Relaxed surfaces of Au3Pt13Zr4 (C2/m)

Miller indices refer to the conventional cell with roughly a = 9.9 Å, b = 5.7 Å, c = 23.6 Å, beta = 98.0°. A slab's termination, or an adsorbate's site, needn't be the most stable one. Unless it was free, the lattice is the bulk crystal's, which may come from another functional.

A (001) slab (6 Au, 26 Pt and 8 Zr atoms), relaxed in r2SCAN:
40
Lattice="5.6853 0 0 -2.8426 4.9399 0 0 0 36.1193" pbc="T T F"
Au -1.424 2.701 7.481
Au 1.424 2.701 7.481
Au 0 0.23 7.598
Pt 2.843 0.271 7.659
Zr 2.843 1.708 9.856
Pt 0 1.704 10.01
Pt -1.406 4.158 9.997
Pt 1.406 4.158 9.997
Zr 0 0.066 12.243
Pt 2.843 0.077 12.261
Pt -1.424 2.545 12.263
Pt 1.424 2.545 12.263
Pt 1.454 0.917 14.585
Pt 4.231 0.917 14.585
Pt 2.843 3.328 14.59
Zr 0 3.367 14.582
Zr 0 0.074 16.826
Pt 2.843 0.067 16.912
Pt -1.417 2.546 16.913
Pt 1.417 2.546 16.913
Pt 0 1.725 19.208
Pt -1.417 4.186 19.206
Pt 1.417 4.186 19.206
Zr 2.843 1.718 19.294
Pt 1.389 0.875 21.534
Pt 4.297 0.875 21.534
Zr 0 3.365 21.537
Pt 2.843 3.404 21.53
Pt 0 1.715 23.859
Zr 2.843 1.726 23.876
Pt -1.424 4.187 23.856
Pt 1.424 4.187 23.856
Pt 2.843 0.088 26.11
Pt -1.406 2.574 26.122
Pt 1.406 2.574 26.122
Zr 0 0.084 26.263
Pt 0 1.521 28.46
Au 2.843 1.562 28.522
Au -1.424 4.03 28.639
Au 1.424 4.03 28.639

A (001) slab (6 Au, 26 Pt and 8 Zr atoms), relaxed in RPBE:
40
Lattice="5.7579 0 0 -2.879 5.002 0 0 0 36.3752" pbc="T T F"
Au -1.443 2.727 7.472
Au 1.443 2.727 7.472
Au 0 0.226 7.595
Pt 2.879 0.271 7.67
Zr 2.879 1.724 9.892
Pt -1.426 4.206 10.038
Pt 1.426 4.206 10.038
Pt 0 1.719 10.05
Zr 0 0.061 12.305
Pt 2.879 0.072 12.325
Pt -1.443 2.57 12.327
Pt 1.443 2.57 12.327
Pt 1.471 0.92 14.675
Pt 4.287 0.92 14.675
Zr 0 3.402 14.672
Pt 2.879 3.365 14.679
Zr 0 0.067 16.938
Pt 2.879 0.06 17.026
Pt -1.435 2.57 17.028
Pt 1.435 2.57 17.028
Pt 0 1.739 19.349
Pt -1.435 4.231 19.348
Pt 1.435 4.231 19.348
Zr 2.879 1.732 19.437
Pt 1.408 0.879 21.7
Pt 4.35 0.879 21.7
Zr 0 3.399 21.704
Pt 2.879 3.436 21.696
Pt -1.443 4.231 24.048
Pt 1.443 4.231 24.048
Pt 0 1.727 24.05
Zr 2.879 1.738 24.071
Pt 2.879 0.08 26.325
Pt -1.426 2.595 26.338
Pt 1.426 2.595 26.338
Zr 0 0.075 26.484
Pt 0 1.528 28.705
Au 2.879 1.573 28.78
Au -1.443 4.073 28.903
Au 1.443 4.073 28.903

A (001) slab with H added as an adsorbate (6 Au, 1 H, 26 Pt and 8 Zr atoms), relaxed in RPBE with the first 32 atoms held:
41
Lattice="5.7579 0 0 -2.879 5.002 0 0 0 36.3752" pbc="T T F"
Au -1.443 2.727 6.222
Au 1.443 2.727 6.222
Au 0 0.226 6.345
Pt 2.879 0.271 6.42
Zr 2.879 1.724 8.642
Pt 0 1.719 8.8
Pt -1.426 4.206 8.788
Pt 1.426 4.206 8.788
Zr 0 0.061 11.055
Pt 2.879 0.072 11.075
Pt -1.443 2.57 11.077
Pt 1.443 2.57 11.077
Pt 1.471 0.92 13.425
Pt 4.287 0.92 13.425
Zr 0 3.402 13.422
Pt 2.879 3.365 13.429
Zr 0 0.067 15.688
Pt 2.879 0.06 15.776
Pt -1.435 2.57 15.778
Pt 1.435 2.57 15.778
Pt 0 1.739 18.099
Pt -1.435 4.231 18.098
Pt 1.435 4.231 18.098
Zr 2.879 1.732 18.187
Pt 2.879 3.436 20.446
Pt 1.408 0.879 20.45
Pt 4.35 0.879 20.45
Zr 0 3.399 20.454
Pt 0 1.727 22.8
Zr 2.879 1.738 22.821
Pt -1.443 4.231 22.798
Pt 1.443 4.231 22.798
Pt 2.883 0.076 25.073
Pt -1.427 2.577 25.083
Pt 1.401 2.597 25.128
Zr 0.008 0.074 25.215
Pt 0.126 1.498 27.528
Au 2.985 1.548 27.524
Au -1.305 4.031 27.605
Au 1.56 4.023 27.673
H 5.27 0.509 28.714

A (001) slab with H added as an adsorbate (6 Au, 1 H, 26 Pt and 8 Zr atoms), relaxed in RPBE with the first 32 atoms held:
41
Lattice="5.7579 0 0 -2.879 5.002 0 0 0 36.3752" pbc="T T F"
Au -1.443 2.727 6.222
Au 1.443 2.727 6.222
Au 0 0.226 6.345
Pt 2.879 0.271 6.42
Zr 2.879 1.724 8.642
Pt 0 1.719 8.8
Pt -1.426 4.206 8.788
Pt 1.426 4.206 8.788
Zr 0 0.061 11.055
Pt 2.879 0.072 11.075
Pt -1.443 2.57 11.077
Pt 1.443 2.57 11.077
Pt 1.471 0.92 13.425
Pt 4.287 0.92 13.425
Zr 0 3.402 13.422
Pt 2.879 3.365 13.429
Zr 0 0.067 15.688
Pt 2.879 0.06 15.776
Pt -1.435 2.57 15.778
Pt 1.435 2.57 15.778
Pt 0 1.739 18.099
Pt -1.435 4.231 18.098
Pt 1.435 4.231 18.098
Zr 2.879 1.732 18.187
Pt 2.879 3.436 20.446
Pt 1.408 0.879 20.45
Pt 4.35 0.879 20.45
Zr 0 3.399 20.454
Pt 0 1.727 22.8
Zr 2.879 1.738 22.821
Pt -1.443 4.231 22.798
Pt 1.443 4.231 22.798
Pt 2.879 0.073 25.079
Pt -1.414 2.578 25.107
Pt 1.414 2.578 25.107
Zr 0 0.063 25.199
Pt 0 1.558 27.505
Au 2.879 1.596 27.532
Au -1.438 4.088 27.619
Au 1.438 4.088 27.619
H 0 0.69 28.855

A (001) slab with OH added as an adsorbate (6 Au, 1 H, 1 O, 26 Pt and 8 Zr atoms), relaxed in RPBE with the first 32 atoms held:
42
Lattice="5.7579 0 0 -2.879 5.002 0 0 0 36.3752" pbc="T T F"
Au -1.443 2.727 6.222
Au 1.443 2.727 6.222
Au 0 0.226 6.345
Pt 2.879 0.271 6.42
Zr 2.879 1.724 8.642
Pt 0 1.719 8.8
Pt -1.426 4.206 8.788
Pt 1.426 4.206 8.788
Zr 0 0.061 11.055
Pt 2.879 0.072 11.075
Pt -1.443 2.57 11.077
Pt 1.443 2.57 11.077
Pt 1.471 0.92 13.425
Pt 4.287 0.92 13.425
Zr 0 3.402 13.422
Pt 2.879 3.365 13.429
Zr 0 0.067 15.688
Pt 2.879 0.06 15.776
Pt -1.435 2.57 15.778
Pt 1.435 2.57 15.778
Pt 0 1.739 18.099
Pt -1.435 4.231 18.098
Pt 1.435 4.231 18.098
Zr 2.879 1.732 18.187
Pt 2.879 3.436 20.446
Pt 1.408 0.879 20.45
Pt 4.35 0.879 20.45
Zr 0 3.399 20.454
Pt 0 1.727 22.8
Zr 2.879 1.738 22.821
Pt -1.443 4.231 22.798
Pt 1.443 4.231 22.798
Pt 2.852 0.07 25.109
Pt 1.43 2.547 25.103
Pt -1.432 2.567 25.084
Zr 0.027 0.08 25.171
Pt 1.393 0.855 27.488
Au 4.265 0.853 27.515
Au 2.818 3.353 27.502
Au -0.06 3.364 27.602
O 1.017 0.853 29.502
H -1.587 4.989 29.854

A (001) slab with OH added as an adsorbate (6 Au, 1 H, 1 O, 26 Pt and 8 Zr atoms), relaxed in RPBE with the first 32 atoms held:
42
Lattice="5.7579 0 0 -2.879 5.002 0 0 0 36.3752" pbc="T T F"
Au -1.443 2.727 6.222
Au 1.443 2.727 6.222
Au 0 0.226 6.345
Pt 2.879 0.271 6.42
Zr 2.879 1.724 8.642
Pt 0 1.719 8.8
Pt -1.426 4.206 8.788
Pt 1.426 4.206 8.788
Zr 0 0.061 11.055
Pt 2.879 0.072 11.075
Pt -1.443 2.57 11.077
Pt 1.443 2.57 11.077
Pt 1.471 0.92 13.425
Pt 4.287 0.92 13.425
Zr 0 3.402 13.422
Pt 2.879 3.365 13.429
Zr 0 0.067 15.688
Pt 2.879 0.06 15.776
Pt -1.435 2.57 15.778
Pt 1.435 2.57 15.778
Pt 0 1.739 18.099
Pt -1.435 4.231 18.098
Pt 1.435 4.231 18.098
Zr 2.879 1.732 18.187
Pt 2.879 3.436 20.446
Pt 1.408 0.879 20.45
Pt 4.35 0.879 20.45
Zr 0 3.399 20.454
Pt 0 1.727 22.8
Zr 2.879 1.738 22.821
Pt -1.443 4.231 22.798
Pt 1.443 4.231 22.798
Pt 2.879 0.068 25.074
Pt -1.411 2.604 25.101
Pt 1.411 2.604 25.101
Zr 0 0.029 25.234
Pt 0 1.541 27.369
Au 2.879 1.621 27.428
Au -1.426 4.085 27.639
Au 1.426 4.085 27.639
O 0 3.838 29.491
H 0 4.666 30.004

A (001) slab (6 Au, 26 Pt and 8 Zr atoms), relaxed in RPBE with the first 32 atoms held:
40
Lattice="5.7579 0 0 -2.879 5.002 0 0 0 36.3752" pbc="T T F"
Au -1.443 2.727 6.222
Au 1.443 2.727 6.222
Au 0 0.226 6.345
Pt 2.879 0.271 6.42
Zr 2.879 1.724 8.642
Pt 0 1.719 8.8
Pt -1.426 4.206 8.788
Pt 1.426 4.206 8.788
Zr 0 0.061 11.055
Pt 2.879 0.072 11.075
Pt -1.443 2.57 11.077
Pt 1.443 2.57 11.077
Pt 1.471 0.92 13.425
Pt 4.287 0.92 13.425
Zr 0 3.402 13.422
Pt 2.879 3.365 13.429
Zr 0 0.067 15.688
Pt 2.879 0.06 15.776
Pt -1.435 2.57 15.778
Pt 1.435 2.57 15.778
Pt 0 1.739 18.099
Pt -1.435 4.231 18.098
Pt 1.435 4.231 18.098
Zr 2.879 1.732 18.187
Pt 2.879 3.436 20.446
Pt 1.408 0.879 20.45
Pt 4.35 0.879 20.45
Zr 0 3.399 20.454
Pt 0 1.727 22.8
Zr 2.879 1.738 22.821
Pt -1.443 4.231 22.798
Pt 1.443 4.231 22.798
Pt 2.897 0.068 25.094
Pt -1.43 2.573 25.09
Pt 1.448 2.583 25.097
Zr 0.025 0.08 25.211
Pt 1.321 0.833 27.422
Au 4.234 0.847 27.59
Au 2.788 3.358 27.591
Au -0.096 3.349 27.668

A (001) slab with H added as an adsorbate (6 Au, 1 H, 26 Pt and 8 Zr atoms), relaxed in RPBE with the first 32 atoms held:
41
Lattice="5.7579 0 0 -2.879 5.002 0 0 0 36.3752" pbc="T T F"
Au -1.443 2.727 6.222
Au 1.443 2.727 6.222
Au 0 0.226 6.345
Pt 2.879 0.271 6.42
Zr 2.879 1.724 8.642
Pt 0 1.719 8.8
Pt -1.426 4.206 8.788
Pt 1.426 4.206 8.788
Zr 0 0.061 11.055
Pt 2.879 0.072 11.075
Pt -1.443 2.57 11.077
Pt 1.443 2.57 11.077
Pt 1.471 0.92 13.425
Pt 4.287 0.92 13.425
Zr 0 3.402 13.422
Pt 2.879 3.365 13.429
Zr 0 0.067 15.688
Pt 2.879 0.06 15.776
Pt -1.435 2.57 15.778
Pt 1.435 2.57 15.778
Pt 0 1.739 18.099
Pt -1.435 4.231 18.098
Pt 1.435 4.231 18.098
Zr 2.879 1.732 18.187
Pt 2.879 3.436 20.446
Pt 1.408 0.879 20.45
Pt 4.35 0.879 20.45
Zr 0 3.399 20.454
Pt 0 1.727 22.8
Zr 2.879 1.738 22.821
Pt -1.443 4.231 22.798
Pt 1.443 4.231 22.798
Pt 2.851 0.059 25.108
Pt 1.419 2.546 25.11
Pt -1.443 2.564 25.092
Zr -0.002 0.064 25.161
Pt 1.338 0.842 27.474
Au 4.234 0.849 27.528
Au 2.792 3.354 27.529
Au -0.085 3.352 27.693
H 0.738 0.495 28.911
